LiPd4PBi2 (P4/mmm)

This crystal was derived from LiCu4PAs2 (P4/mmm; itself a randomly generated crystal) by replacing As by Bi, then replacing Cu by Co, then replacing Co by Pd.

We optimised the atoms and lattice with plane-wave PBEsol in VASP, keeping the symmetry. For comparison we relaxed it with the machine-learned potential MACE-MPA-0.

Computing times, on virtual CPUs of a shared server
Method | k-points | One run
PBEsol (VASP) | 10×10×3 | 2 min on 2 CPUs
MACE-MPA-0 | n/a | under 1 s on 1 CPU
One run is the wall time to compute the 8-atom cell from scratch, at fixed geometry with those k-points, plus any analysis of its bands, orbitals and charges, which differs between methods.

A machine-learned potential finds that this structure, once disturbed, distorts and gains at least 80 meV per atom. The density of states is a broadened average over interpolated bands, and can be 20% or more from the value at the Fermi level itself. The formation energy's elemental references include orthorhombic P.

Property | PBEsol | MACE-MPA-0
Formation energy (eV/atom) | −0.251 | −0.259
Volume per atom (Å³) | 23.15 | 24.60
Density of states at E_F (states/eV per atom) | 0.62 | n/a

It has no band gap in PBEsol.

At 0 K, MACE-MPA-0 finds it unstable, with imaginary vibration at the zone centre (down to 95i cm⁻¹).

The crystal is tetragonal (P4/mmm). Its primitive cell in POSCAR format:
LiPd4PBi2
1.0
3.8546 0 0
0 3.8546 0
0 0 12.4653
Li P Pd Bi
1 1 4 2
Direct
0.5 0.5 0.5
0 0 0
0 0.5 0.1137
0.5 0 0.1137
0 0.5 0.8863
0.5 0 0.8863
0.5 0.5 0.2779
0.5 0.5 0.7221